Relaxed structures from a DFT study of the intrinsic stacking fault on (111) in a random diamond-cubic Ge0.833Sn0.167 alloy

They can include metastable forms and reference structures, such as a clean host or a free molecule. Learned potentials proposed many of the starting structures, and made any amorphous part.

The alloy (Ge120Sn24), relaxed in r2SCAN:
144
Lattice="12.367 -7.1401 0 0 14.2802 0 0 -2.38 20.2281" pbc="T T T"
Ge 12.302 4.818 0.336
Ge 2.084 8.258 0.301
Ge 6.213 8.303 0.282
Sn 4.173 -2.397 0.373
Ge 2.037 1.163 0.429
Ge 4.212 4.835 0.436
Ge 8.244 4.803 0.423
Ge 10.302 -5.941 0.46
Ge 8.231 -2.561 0.476
Ge 12.281 -2.347 0.46
Ge 6.049 1.295 0.539
Sn 10.384 1.25 0.498
Ge 12.204 4.879 2.777
Ge 8.25 -2.417 2.944
Ge 2.065 1.325 2.893
Ge 4.164 4.686 2.912
Ge 8.245 4.726 2.938
Sn 2.105 8.248 2.913
Sn 6.256 8.312 2.913
Ge 10.314 -5.915 2.963
Ge 4.257 -2.357 2.982
Ge 12.334 -2.384 2.963
Ge 6.143 1.191 3.01
Ge 10.191 1.114 3.099
Sn 2.033 -1.157 3.679
Ge 8.351 -4.696 3.839
Ge 12.357 -4.745 3.761
Ge 10.254 -1.253 3.789
Ge 6.256 -1.179 3.823
Ge 4.118 2.365 3.78
Ge 8.198 2.36 3.799
Sn 12.259 2.5 3.843
Ge 2.116 5.766 3.78
Ge 6.177 5.821 3.771
Ge 10.247 5.998 3.754
Ge 4.168 9.612 3.761
Ge 2.155 5.794 6.244
Ge 6.14 5.822 6.231
Ge 10.358 5.916 6.247
Ge 8.27 -4.662 6.298
Ge 12.333 -4.74 6.274
Ge 10.181 -1.266 6.259
Ge 6.246 -1.152 6.327
Ge 4.13 2.354 6.265
Ge 8.257 2.368 6.288
Sn 2.053 -1.144 6.435
Ge 12.333 2.527 6.437
Sn 4.141 9.503 6.365
Ge 6.188 3.506 7.024
Sn 0 7.109 6.962
Ge 10.297 -3.573 7.144
Ge 2.067 3.479 7.093
Ge 4.155 6.972 7.107
Sn 8.22 7.134 7.142
Ge 12.244 -7.053 7.177
Ge 6.288 -3.48 7.206
Ge 8.256 0.014 7.166
Ge 4.256 0.052 7.16
Ge 10.256 3.61 7.18
Ge 1.998 10.696 7.328
Ge 12.315 -7.084 9.648
Ge 10.177 -3.679 9.632
Ge 4.167 -0.015 9.624
Ge 2.122 3.478 9.558
Ge 4.236 7.078 9.584
Ge 6.199 -3.573 9.693
Ge 8.223 -0.043 9.685
Sn 12.271 0.045 9.698
Sn 6.237 3.54 9.65
Ge 10.298 3.659 9.671
Ge 8.272 7.154 9.774
Ge 2.08 10.859 9.755
Ge 2.092 1.143 10.365
Ge 4.053 4.766 10.398
Ge 8.239 -2.426 10.536
Ge 4.168 -2.333 10.472
Ge 6.172 1.064 10.513
Ge 10.156 1.31 10.518
Ge 12.359 4.842 10.482
Ge 6.213 8.309 10.511
Ge 10.285 -5.964 10.551
Sn 12.332 -2.559 10.575
Ge 8.334 4.844 10.566
Sn 2.197 8.397 10.621
Ge 4.154 -2.397 12.982
Ge 6.135 1.08 12.977
Sn 2.025 1.169 13.035
Ge 10.386 1.275 12.99
Ge 8.385 4.822 13.038
Sn 3.999 4.873 13.022
Ge 6.182 8.32 13.039
Ge 0.008 11.936 12.978
Ge 10.289 -5.964 13.056
Ge 8.263 -2.531 13.058
Ge 12.284 -2.378 13.195
Ge 2.077 8.384 13.254
Ge 6.156 -3.619 13.831
Ge 10.397 3.606 13.787
Ge 2.059 10.803 13.786
Ge 12.243 -7.209 13.923
Ge 10.301 -3.651 13.933
Ge 4.193 -0.086 13.912
Sn 8.298 -0.03 13.903
Ge 12.343 0.022 13.914
Sn 6.265 3.527 13.934
Ge 8.254 7.162 13.894
Ge 1.929 3.628 13.997
Ge 4.149 7.288 14.001
Ge 6.082 -3.634 16.335
Ge 12.342 -7.079 16.429
Ge 10.384 -3.683 16.416
Ge 12.229 -0.13 16.418
Ge 4.197 0.052 16.418
Sn 10.317 3.602 16.427
Ge 8.259 7.157 16.42
Sn 2.073 10.886 16.424
Ge 8.206 0.106 16.531
Ge 2.083 3.582 16.451
Ge 4.247 7.047 16.471
Ge 6.197 3.562 16.583
Ge 2.082 1.205 17.131
Sn 8.226 -2.422 17.179
Ge 6.227 8.32 17.234
Ge 10.302 -5.975 17.311
Ge 4.244 -2.253 17.314
Ge 10.286 1.122 17.33
Ge 0.002 4.665 17.26
Ge 4.143 4.705 17.281
Ge 8.175 4.829 17.334
Sn 2.033 8.231 17.281
Ge 6.18 1.232 17.372
Ge 12.347 4.95 17.392
Ge 0.061 4.698 19.745
Ge 6.283 8.23 19.7
Ge 10.303 -5.975 19.828
Ge 4.108 -2.263 19.8
Sn 2.065 1.224 19.759
Ge 10.276 1.308 19.785
Ge 4.165 4.77 19.752
Ge 8.271 4.776 19.811
Ge 12.354 -9.47 19.851
Sn 8.105 -2.461 19.918
Ge 6.201 1.232 19.861
Ge 1.946 8.268 19.889

The alloy (Ge120Sn24), relaxed in r2SCAN:
144
Lattice="12.367 -7.1401 0 0 14.2802 0 2.0612 1.19 20.2302" pbc="T T T"
Ge 12.305 4.809 0.342
Ge 2.08 8.253 0.313
Ge 6.209 8.3 0.294
Ge 2.03 1.164 0.412
Ge 4.215 4.84 0.446
Ge 8.243 4.796 0.426
Sn 4.169 11.883 0.379
Ge 8.215 -2.567 0.468
Ge 12.278 -2.345 0.452
Sn 10.388 1.245 0.491
Ge 6.048 1.298 0.529
Ge 10.302 8.334 0.453
Ge 12.208 4.875 2.787
Ge 8.243 -2.419 2.938
Ge 2.06 1.327 2.877
Ge 4.166 4.688 2.92
Ge 8.246 4.723 2.939
Sn 2.103 8.251 2.922
Sn 6.256 8.312 2.92
Ge 12.333 -2.382 2.956
Ge 6.143 1.193 3.001
Ge 10.315 8.362 2.962
Ge 4.256 11.923 2.987
Ge 10.193 1.115 3.091
Sn 2.038 13.134 3.68
Ge 12.358 -4.742 3.756
Ge 6.255 -1.173 3.817
Ge 10.252 -1.25 3.776
Ge 4.115 2.362 3.772
Ge 8.201 2.361 3.794
Ge 2.113 5.772 3.778
Ge 6.181 5.824 3.774
Ge 10.247 5.995 3.761
Ge 4.17 9.612 3.766
Ge 8.353 9.585 3.84
Sn 12.256 2.499 3.855
Ge 10.182 -1.256 6.243
Ge 2.151 5.805 6.24
Ge 6.145 5.826 6.231
Ge 12.337 -4.736 6.273
Ge 6.25 -1.142 6.319
Ge 4.128 2.348 6.258
Ge 8.262 2.371 6.285
Ge 10.358 5.912 6.261
Ge 8.273 9.622 6.302
Sn 4.149 9.5 6.37
Sn 2.067 13.154 6.436
Ge 12.335 2.531 6.45
Sn 12.359 -0.028 6.975
Ge 6.182 3.503 6.999
Ge 10.301 -3.56 7.131
Ge 2.074 3.492 7.081
Ge 4.154 6.964 7.111
Ge 8.259 0.02 7.156
Ge 4.273 0.052 7.187
Ge 10.256 3.601 7.208
Sn 8.221 7.137 7.157
Ge 12.246 7.226 7.174
Ge 6.289 10.814 7.2
Ge 2.008 10.709 7.311
Ge 2.135 3.495 9.54
Ge 10.179 -3.661 9.613
Sn 6.221 3.53 9.615
Ge 4.232 7.067 9.589
Ge 12.315 7.191 9.643
Ge 4.188 -0.02 9.663
Ge 8.225 -0.039 9.671
Sn 12.25 0.037 9.716
Ge 10.292 3.631 9.715
Ge 6.195 10.725 9.686
Ge 2.088 10.866 9.733
Ge 8.264 7.157 9.795
Ge 2.099 1.16 10.312
Ge 4.065 4.757 10.435
Ge 8.239 -2.407 10.522
Ge 6.203 1.079 10.541
Ge 8.3 4.823 10.544
Ge 12.372 4.825 10.477
Ge 6.193 8.335 10.486
Ge 10.289 8.34 10.522
Ge 4.162 11.932 10.523
Sn 12.342 -2.572 10.578
Ge 10.134 1.272 10.591
Sn 2.188 8.405 10.577
Ge 8.263 -2.433 13.044
Ge 6.257 1.124 13.023
Sn 2.088 1.211 12.954
Ge 8.168 4.7 12.999
Ge 12.433 4.801 12.966
Ge 6.071 8.434 12.991
Ge 10.355 8.395 13.011
Ge 10.282 1.054 13.09
Sn 4.086 4.8 13.085
Ge 4.158 11.888 13.061
Ge 12.34 -2.409 13.201
Ge 2.042 8.373 13.194
Ge 4.234 -0.034 13.804
Ge 12.317 7.114 13.785
Ge 8.229 -0.097 13.877
Ge 12.38 -0.042 13.904
Ge 6.242 3.47 13.899
Sn 10.326 3.555 13.909
Sn 8.195 7.166 13.917
Ge 6.204 10.723 13.872
Ge 2.053 10.756 13.9
Ge 10.304 -3.576 13.95
Ge 1.96 3.6 14.041
Ge 4.116 7.298 13.955
Ge 8.15 -0.074 16.367
Ge 12.454 -0.094 16.397
Sn 4.15 0.137 16.431
Ge 6.262 3.617 16.411
Ge 4.172 7.178 16.424
Sn 12.348 7.17 16.423
Ge 1.936 10.603 16.407
Ge 6.292 10.601 16.391
Ge 10.309 -3.566 16.457
Ge 2.057 3.646 16.509
Ge 10.271 3.69 16.535
Ge 8.234 7.151 16.574
Ge 4.167 4.803 17.14
Ge 8.264 -2.407 17.225
Sn 10.296 1.158 17.18
Ge 2.076 8.249 17.235
Ge 12.358 -2.39 17.321
Ge 6.304 1.312 17.318
Ge 12.354 4.698 17.334
Ge 6.201 8.294 17.297
Sn 4.109 11.781 17.294
Ge 2.043 1.359 17.373
Ge 8.238 4.814 17.361
Ge 10.22 8.391 17.354
Ge 2.128 8.269 19.728
Ge 8.324 11.789 19.696
Ge 12.356 -2.399 19.833
Ge 2.047 1.226 19.838
Ge 6.167 1.307 19.801
Sn 4.136 4.807 19.765
Ge 12.34 4.874 19.789
Ge 6.225 8.348 19.768
Ge 10.325 8.338 19.823
Sn 10.167 1.108 19.918
Ge 8.26 4.808 19.855
Ge 4.013 11.827 19.9

The alloy (Ge120Sn24), relaxed in r2SCAN:
144
Lattice="12.367 -7.1401 0 0 14.2802 0 -2.0612 1.19 20.2289" pbc="T T T"
Ge 12.307 4.814 0.34
Ge 2.082 8.253 0.314
Ge 6.209 8.292 0.289
Sn 4.177 -2.406 0.372
Ge 2.038 1.164 0.418
Ge 4.215 4.837 0.437
Ge 8.253 4.801 0.423
Ge 10.308 -5.939 0.467
Ge 8.226 -2.569 0.467
Ge 12.272 -2.344 0.473
Ge 6.052 1.29 0.52
Sn 10.391 1.253 0.489
Ge -0.158 12.016 2.783
Ge 8.248 -2.419 2.936
Ge 2.065 1.327 2.884
Ge 4.166 4.687 2.916
Ge 8.251 4.726 2.937
Sn 2.105 8.248 2.922
Sn 6.253 8.308 2.922
Ge 10.317 -5.916 2.967
Ge 4.26 -2.36 2.98
Ge 6.144 1.191 2.995
Ge -0.037 4.756 2.974
Ge 10.195 1.118 3.089
Sn 2.039 -1.15 3.677
Ge 8.35 -4.694 3.837
Ge 6.256 -1.174 3.813
Ge 10.249 -1.246 3.781
Ge -0.011 2.392 3.764
Ge 4.119 2.363 3.778
Ge 8.199 2.362 3.789
Ge 2.113 5.769 3.784
Ge 6.179 5.817 3.779
Ge 10.251 5.997 3.757
Sn -0.109 9.639 3.85
Ge 4.166 9.614 3.767
Ge 10.174 -1.253 6.246
Ge 2.149 5.803 6.247
Ge 6.139 5.819 6.24
Ge 10.363 5.912 6.25
Ge 8.27 -4.656 6.297
Ge 6.248 -1.141 6.313
Ge -0.039 2.393 6.275
Ge 4.132 2.352 6.269
Ge 8.26 2.373 6.28
Sn 2.063 -1.125 6.434
Sn 4.138 9.51 6.372
Ge -0.031 9.668 6.443
Ge 6.192 3.497 7.033
Sn -0.011 7.109 6.976
Ge 10.3 -3.558 7.129
Ge 2.06 3.482 7.074
Ge 4.154 6.976 7.111
Sn 8.225 7.134 7.133
Ge 6.288 -3.464 7.192
Ge 8.253 0.025 7.155
Ge -0.122 0.076 7.192
Ge 4.272 0.052 7.185
Ge 10.262 3.604 7.186
Ge 1.996 10.717 7.322
Ge 2.113 3.481 9.527
Ge 10.186 -3.654 9.611
Ge 4.239 7.085 9.587
Ge 6.203 -3.554 9.672
Ge -0.05 0.034 9.671
Ge 4.188 -0.027 9.661
Ge 8.219 -0.034 9.671
Sn 6.247 3.509 9.666
Ge 10.304 3.639 9.682
Sn -0.12 7.176 9.718
Ge 2.074 10.872 9.749
Ge 8.283 7.152 9.761
Ge 2.103 1.149 10.326
Ge 4.054 4.752 10.351
Ge 10.289 -5.934 10.513
Ge 4.164 -2.356 10.506
Ge 8.245 -2.401 10.511
Ge 6.231 8.338 10.465
Ge -0.014 11.948 10.546
Ge 6.195 1.039 10.593
Ge 10.13 1.299 10.558
Sn -0.027 4.574 10.605
Ge 8.346 4.834 10.551
Sn 2.179 8.411 10.577
Ge 10.298 -5.894 13
Ge 8.287 -2.404 13.028
Sn 2.041 1.157 12.973
Sn 3.98 4.744 12.959
Ge 8.382 4.827 13.017
Ge 6.281 8.423 12.967
Ge 4.151 11.834 13.031
Ge 6.247 0.982 13.093
Ge 10.249 1.211 13.053
Ge -0.035 11.883 13.076
Ge -0.077 4.764 13.239
Ge 1.959 8.433 13.185
Ge 8.285 7.197 13.76
Ge -0.133 14.237 13.797
Ge 6.248 -3.55 13.868
Ge 4.168 -0.124 13.89
Ge 8.319 -0.096 13.892
Sn 6.276 3.509 13.895
Ge 10.308 3.548 13.908
Ge -0.064 7.188 13.899
Ge 2.049 10.773 13.917
Ge 10.259 -3.587 13.951
Ge 1.921 3.578 14.027
Sn 4.154 7.291 14.014
Ge 6.21 -3.555 16.405
Ge 4.041 -0.074 16.372
Ge 8.351 -0.111 16.386
Sn -0.009 0.142 16.423
Ge 10.188 3.435 16.411
Ge 0.016 7.167 16.392
Sn 8.237 7.179 16.409
Ge 2.169 10.629 16.419
Ge 10.283 -3.508 16.454
Ge 2.105 3.639 16.491
Ge 6.153 3.675 16.522
Ge 4.138 7.164 16.636
Sn 6.191 1.148 17.174
Ge -0.001 4.808 17.159
Ge 4.163 11.873 17.221
Ge 8.242 -2.397 17.308
Ge 10.319 1.097 17.252
Ge 2.169 1.303 17.305
Ge 8.234 4.696 17.311
Ge 2.064 8.294 17.272
Sn -0.025 11.789 17.302
Ge 10.277 -5.77 17.389
Ge 4.126 4.811 17.372
Ge 6.123 8.414 17.361
Ge -1.995 8.264 19.741
Ge 2.093 8.344 19.75
Ge 4.218 11.782 19.691
Ge 10.292 -5.904 19.85
Ge 8.24 -2.402 19.828
Ge 2.042 1.296 19.793
Sn -0.005 4.811 19.778
Ge 8.223 4.88 19.772
Ge 6.218 8.35 19.829
Sn 6.055 1.105 19.914
Ge 4.146 4.805 19.86
Ge -0.113 11.829 19.905

The alloy (Ge120Sn24), relaxed in r2SCAN:
144
Lattice="12.367 -7.1401 0 0 14.2802 0 2.0612 1.19 20.2288" pbc="T T T"
Ge 12.303 4.81 0.33
Ge 2.102 8.262 0.305
Ge 6.222 8.304 0.302
Ge 2.008 1.149 0.439
Ge 8.241 4.797 0.432
Ge 10.301 8.332 0.44
Sn 4.185 11.873 0.415
Ge 8.219 -2.554 0.474
Ge 12.272 -2.338 0.47
Sn 10.401 1.248 0.507
Ge 6.032 1.278 0.511
Ge 4.203 4.838 0.455
Ge 12.203 4.876 2.775
Ge 8.243 -2.411 2.943
Ge 2.048 1.319 2.9
Ge 4.158 4.687 2.928
Ge 8.243 4.724 2.944
Sn 2.111 8.25 2.915
Sn 6.26 8.308 2.93
Ge 12.328 -2.379 2.975
Ge 6.133 1.183 2.988
Ge 10.316 8.36 2.951
Ge 4.264 11.917 3.018
Ge 10.192 1.116 3.106
Sn 2.03 13.12 3.689
Ge 12.347 -4.744 3.766
Ge 6.257 -1.17 3.835
Ge 10.246 -1.248 3.795
Ge 4.112 2.357 3.775
Ge 8.188 2.356 3.787
Sn 12.263 2.5 3.845
Ge 2.111 5.774 3.789
Ge 6.175 5.817 3.785
Ge 10.245 5.995 3.757
Ge 4.171 9.603 3.781
Ge 8.356 9.588 3.832
Ge 6.144 5.821 6.246
Ge 12.325 -4.74 6.279
Ge 10.174 -1.254 6.264
Ge 6.248 -1.135 6.334
Ge 4.13 2.347 6.263
Ge 8.254 2.368 6.279
Ge 2.154 5.804 6.252
Ge 10.357 5.912 6.254
Ge 8.275 9.629 6.292
Ge 12.345 2.528 6.439
Sn 4.148 9.496 6.384
Sn 2.053 13.143 6.446
Sn 12.362 -0.028 6.973
Ge 6.187 3.5 7.028
Ge 10.297 -3.559 7.147
Ge 2.068 3.483 7.071
Ge 4.162 6.965 7.132
Sn 8.225 7.148 7.145
Ge 4.257 0.049 7.186
Ge 8.256 0.031 7.182
Ge 10.261 3.594 7.176
Ge 12.237 7.224 7.19
Ge 6.293 10.817 7.193
Ge 2.01 10.702 7.334
Ge 2.129 3.481 9.524
Ge 10.18 -3.651 9.634
Ge 4.252 7.073 9.611
Ge 4.165 -0.029 9.661
Ge 8.22 -0.021 9.706
Sn 12.257 0.045 9.711
Sn 6.23 3.528 9.655
Ge 10.302 3.63 9.669
Ge 12.309 7.183 9.665
Ge 6.207 10.732 9.672
Ge 8.285 7.18 9.779
Ge 2.09 10.859 9.762
Ge 2.083 1.156 10.338
Ge 4.051 4.747 10.414
Ge 8.233 -2.391 10.527
Ge 8.34 4.846 10.504
Ge 12.355 4.806 10.482
Ge 6.227 8.356 10.489
Ge 4.177 11.925 10.522
Sn 12.353 -2.562 10.563
Ge 6.161 1.063 10.558
Ge 10.154 1.296 10.589
Sn 2.194 8.392 10.587
Ge 10.299 8.352 10.556
Ge 8.412 4.836 12.932
Ge 8.258 -2.367 13.025
Ge 6.135 1.079 13.02
Sn 1.994 1.165 12.973
Sn 4.024 4.712 13.032
Ge 12.364 4.728 12.956
Ge 10.289 8.394 13.044
Ge 6.193 8.5 12.976
Ge 4.154 11.861 13.039
Ge 10.401 1.144 13.068
Ge 12.321 -2.415 13.168
Ge 2.099 8.335 13.191
Ge 2.047 12.955 13.736
Ge 10.297 -1.222 13.842
Ge 10.391 6.005 13.759
Ge 6.203 -1.231 13.892
Ge 4.165 2.251 13.94
Sn 8.243 2.401 13.884
Ge 12.408 2.402 13.862
Sn 6.308 6.054 13.879
Ge 4.152 9.52 13.915
Ge 8.247 9.569 13.864
Ge 12.267 -4.723 14.001
Ge 1.919 5.984 13.981
Ge 10.33 -1.308 16.329
Ge 6.337 -1.12 16.405
Ge 4.113 2.396 16.428
Ge 12.47 2.393 16.375
Ge 2.016 5.934 16.447
Sn 10.243 5.948 16.404
Ge 4.198 9.378 16.405
Ge 8.237 9.524 16.396
Sn 1.997 13.16 16.362
Ge 12.344 -4.692 16.492
Ge 8.082 2.474 16.503
Ge 6.172 5.955 16.511
Ge 4.096 4.784 17.147
Ge 8.312 -2.402 17.199
Sn 10.266 1.174 17.153
Ge 2.107 8.285 17.229
Ge 12.359 -2.359 17.304
Ge 6.135 1.223 17.304
Ge 2.035 1.347 17.3
Ge 12.341 4.674 17.319
Ge 6.24 8.288 17.272
Ge 10.31 8.435 17.308
Sn 4.246 11.848 17.294
Ge 8.113 4.752 17.393
Ge 8.343 -2.487 19.692
Ge 2.146 8.278 19.739
Ge 12.352 -2.393 19.836
Ge 2.039 1.222 19.804
Ge 6.121 1.281 19.812
Sn 4.113 4.79 19.784
Ge 12.332 4.868 19.788
Ge 6.247 8.345 19.763
Ge 10.325 8.337 19.807
Sn 10.183 1.119 19.909
Ge 8.25 4.803 19.884
Ge 4.03 11.843 19.909

The alloy (Ge120Sn24), relaxed in r2SCAN:
144
Lattice="12.367 -7.1401 0 0 14.2802 0 -2.0612 1.19 20.2292" pbc="T T T"
Ge 2.109 8.248 0.322
Ge 6.227 8.28 0.292
Sn 4.182 -2.396 0.369
Ge 2.009 1.161 0.434
Ge 4.215 4.833 0.429
Ge 8.232 4.799 0.445
Ge 12.3 4.816 0.356
Ge 10.304 -5.946 0.453
Ge 8.24 -2.564 0.489
Ge 12.272 -2.347 0.492
Sn 10.388 1.245 0.484
Ge 6.033 1.296 0.513
Ge -0.16 12.023 2.796
Ge 2.053 1.324 2.897
Ge 4.171 4.684 2.911
Sn 2.12 8.246 2.927
Sn 6.265 8.297 2.923
Ge 10.317 -5.919 2.96
Ge 4.265 -2.354 2.981
Ge 8.257 -2.413 2.953
Ge 6.138 1.195 2.991
Ge 8.236 4.725 2.952
Ge -0.038 4.756 2.99
Ge 10.192 1.116 3.087
Sn 2.042 -1.154 3.693
Ge 8.357 -4.696 3.836
Ge 6.26 -1.169 3.818
Ge 10.253 -1.241 3.802
Ge -0.016 2.39 3.774
Ge 4.114 2.362 3.777
Ge 8.196 2.358 3.792
Ge 2.123 5.765 3.784
Ge 6.176 5.815 3.795
Ge 10.243 5.996 3.763
Sn -0.104 9.636 3.838
Ge 4.182 9.614 3.762
Ge 2.162 5.798 6.246
Ge 8.276 -4.655 6.295
Ge 10.176 -1.248 6.267
Ge 6.247 -1.136 6.321
Ge -0.04 2.394 6.284
Ge 4.128 2.351 6.268
Ge 8.257 2.37 6.282
Ge 6.142 5.82 6.254
Ge 10.354 5.913 6.258
Sn 4.148 9.506 6.367
Ge -0.03 9.665 6.433
Sn 2.059 -1.132 6.452
Ge 6.186 3.497 7.032
Sn 0.004 7.11 6.965
Ge 10.3 -3.556 7.14
Ge 2.061 3.483 7.082
Ge 4.159 6.976 7.122
Ge 6.293 -3.464 7.186
Ge 8.246 0.031 7.176
Ge -0.132 0.078 7.197
Ge 4.264 0.055 7.192
Ge 10.259 3.6 7.185
Sn 8.22 7.145 7.153
Ge 1.999 10.701 7.321
Ge 2.109 3.484 9.537
Ge 10.183 -3.647 9.622
Ge 4.246 7.087 9.6
Ge 6.206 -3.55 9.664
Ge 4.17 -0.023 9.669
Ge 8.205 -0.02 9.699
Sn 6.226 3.519 9.658
Ge 10.298 3.637 9.681
Sn -0.099 7.18 9.7
Ge 2.077 10.856 9.748
Ge -0.065 14.315 9.674
Ge 8.274 7.174 9.787
Ge 2.079 1.15 10.334
Ge 4.048 4.757 10.377
Ge 10.288 -5.922 10.543
Ge 4.167 -2.363 10.487
Ge 8.238 -2.393 10.508
Ge 10.155 1.287 10.544
Ge 8.327 4.842 10.524
Ge 6.223 8.358 10.499
Ge -0.01 11.942 10.518
Ge 6.162 1.066 10.601
Sn -0.028 4.589 10.599
Sn 2.194 8.398 10.596
Ge 10.272 -5.874 13.022
Ge 8.264 -2.371 12.999
Ge 10.401 1.13 13.003
Sn 1.986 1.156 12.965
Sn 4.025 4.73 12.98
Ge 8.396 4.835 12.956
Ge 6.188 8.505 12.995
Ge 4.142 11.847 12.984
Ge 0.004 11.858 13.011
Ge 6.144 1.084 13.082
Ge -0.062 4.747 13.218
Ge 2.106 8.338 13.203
Ge 10.378 6.027 13.743
Ge 6.188 -1.287 13.834
Ge 2.081 12.953 13.763
Ge 8.242 -4.697 13.877
Ge 10.26 -1.187 13.87
Ge 4.136 2.292 13.911
Sn 8.305 2.391 13.912
Sn 6.282 6.056 13.899
Ge 0.014 9.491 13.864
Ge 4.149 9.54 13.928
Ge -0.114 2.408 13.974
Ge 1.95 5.986 13.987
Ge 6.265 -1.349 16.323
Ge 8.233 -4.721 16.421
Ge 10.255 -1.189 16.377
Sn 2.212 -1.138 16.399
Ge 4.032 2.499 16.383
Sn 10.179 6.054 16.372
Ge 0.011 9.339 16.371
Ge 4.182 9.463 16.433
Ge 8.329 2.43 16.542
Ge -0.049 2.452 16.454
Ge 2.056 5.951 16.454
Ge 6.132 5.959 16.538
Ge -0.034 4.831 17.149
Sn 6.133 1.133 17.164
Ge 2.104 8.288 17.227
Ge 10.279 -5.78 17.325
Ge 4.31 -2.488 17.252
Ge 8.276 -2.397 17.277
Ge 10.325 1.126 17.27
Ge 2.031 1.373 17.286
Ge 4.083 4.802 17.3
Ge 8.116 4.76 17.347
Ge 6.234 8.318 17.3
Sn -0.017 11.776 17.321
Ge 2.121 8.338 19.733
Ge 4.246 11.776 19.726
Ge 10.28 -5.913 19.823
Ge 8.246 -2.4 19.824
Ge 2.007 1.317 19.794
Sn -0.014 4.804 19.783
Ge 4.138 4.803 19.827
Ge 8.202 4.891 19.812
Ge -1.97 8.26 19.768
Ge 6.224 8.328 19.806
Sn 6.037 1.104 19.917
Ge -0.113 11.828 19.932

The alloy (Ge120Sn24), relaxed in r2SCAN:
144
Lattice="12.367 -7.1401 0 0 14.2802 0 0 -2.38 20.2297" pbc="T T T"
Ge 2.099 8.268 0.284
Ge 6.215 8.292 0.295
Ge 10.307 -5.956 0.437
Sn 4.177 -2.407 0.405
Ge 2.022 1.147 0.402
Ge 4.215 4.823 0.449
Ge 8.24 4.775 0.441
Ge 12.302 4.789 0.377
Ge 8.226 -2.542 0.492
Ge 12.276 -2.337 0.486
Ge 6.049 1.284 0.522
Sn 10.383 1.258 0.486
Ge 12.203 4.864 2.81
Ge 10.32 -5.92 2.948
Ge 2.055 1.322 2.875
Ge 4.17 4.684 2.923
Sn 2.116 8.258 2.9
Sn 6.257 8.307 2.923
Ge 4.258 -2.363 3.009
Ge 8.249 -2.402 2.957
Ge 12.333 -2.376 2.983
Ge 6.142 1.188 2.997
Ge 8.24 4.713 2.951
Ge 10.187 1.121 3.089
Sn 2.033 -1.151 3.688
Ge 8.358 -4.692 3.827
Ge 12.354 -4.744 3.761
Ge 6.254 -1.169 3.831
Ge 10.254 -1.238 3.798
Ge 4.114 2.358 3.771
Ge 8.193 2.355 3.801
Ge 2.121 5.779 3.779
Ge 6.178 5.821 3.788
Ge 10.242 5.996 3.759
Ge 4.173 9.608 3.781
Sn 12.262 2.485 3.852
Ge 2.158 5.805 6.243
Ge 6.14 5.824 6.248
Ge 8.276 -4.655 6.29
Ge 12.328 -4.741 6.277
Ge 10.18 -1.248 6.267
Ge 6.246 -1.136 6.331
Ge 4.128 2.349 6.261
Ge 8.255 2.367 6.286
Ge 10.353 5.916 6.255
Sn 2.057 -1.138 6.444
Ge 12.337 2.52 6.442
Sn 4.149 9.499 6.385
Ge 6.186 3.501 7.023
Sn 0.004 7.108 6.984
Ge 10.296 -3.558 7.145
Ge 2.065 3.482 7.075
Ge 4.155 6.968 7.136
Ge 12.242 -7.06 7.184
Ge 6.298 -3.465 7.195
Ge 8.253 0.025 7.177
Ge 4.258 0.052 7.185
Ge 10.257 3.599 7.176
Sn 8.22 7.143 7.152
Ge 2.001 10.694 7.326
Ge 2.118 3.477 9.532
Ge 10.175 -3.649 9.635
Sn 6.231 3.532 9.648
Ge 4.234 7.079 9.618
Ge 12.314 -7.101 9.656
Ge 6.212 -3.55 9.676
Ge 4.165 -0.022 9.655
Ge 8.216 -0.027 9.696
Sn 12.272 0.046 9.722
Ge 10.296 3.637 9.666
Ge 8.275 7.168 9.787
Ge 2.08 10.849 9.752
Ge 2.084 1.151 10.353
Ge 4.049 4.747 10.397
Ge 10.298 -5.937 10.527
Ge 4.168 -2.357 10.48
Ge 6.166 1.071 10.546
Ge 10.151 1.298 10.55
Ge 8.336 4.839 10.534
Ge 12.353 4.807 10.479
Ge 6.216 8.352 10.493
Sn 12.344 -2.557 10.578
Ge 8.235 -2.385 10.552
Sn 2.193 8.402 10.645
Ge 10.289 -5.898 12.998
Ge 4.135 -2.413 12.973
Ge 6.146 1.096 13.004
Sn 2.001 1.159 12.998
Ge 10.394 1.153 13.011
Sn 4.03 4.715 13.006
Ge 12.357 4.73 12.954
Ge 8.408 4.825 12.973
Ge 6.18 8.496 12.979
Ge 8.255 -2.349 13.068
Ge 12.312 -2.397 13.188
Ge 2.095 8.355 13.267
Ge 2.051 -1.347 13.74
Ge 8.256 -4.735 13.818
Ge 6.14 -1.217 13.847
Ge 10.395 6.011 13.768
Ge 10.308 -1.161 13.876
Ge 4.186 2.266 13.931
Sn 8.265 2.372 13.919
Ge 12.353 2.41 13.868
Sn 6.294 6.049 13.899
Ge 4.169 9.574 13.937
Ge 12.243 -4.725 13.963
Ge 1.943 5.966 13.996
Ge 8.276 -4.866 16.32
Ge 6.112 -1.096 16.344
Ge 12.315 -4.718 16.438
Sn 2.069 -1.225 16.378
Ge 10.414 -1.095 16.379
Ge 4.156 2.387 16.419
Ge 12.243 2.424 16.379
Sn 10.27 5.956 16.421
Ge 4.295 9.582 16.441
Ge 2.077 5.833 16.457
Ge 6.169 5.924 16.537
Ge 8.167 2.36 16.556
Sn 8.245 -2.373 17.117
Ge 2.047 1.313 17.148
Sn 2.066 8.347 17.243
Ge 6.273 8.294 17.25
Ge 10.31 -5.862 17.339
Ge 4.249 -2.368 17.308
Ge 6.133 1.181 17.323
Ge 10.263 1.229 17.271
Ge 4.135 4.716 17.253
Ge 0.008 4.76 17.255
Ge 8.153 4.696 17.361
Ge 12.342 4.68 17.354
Ge 4.174 4.751 19.749
Ge 6.292 8.227 19.729
Ge 4.104 -2.284 19.808
Sn 2.054 1.235 19.781
Ge 6.194 1.217 19.844
Ge 10.28 1.316 19.764
Ge 0.069 4.706 19.755
Ge 8.264 4.739 19.842
Ge 12.35 4.746 19.839
Ge 10.293 -5.954 19.859
Sn 8.113 -2.45 19.879
Ge 1.954 8.286 19.879
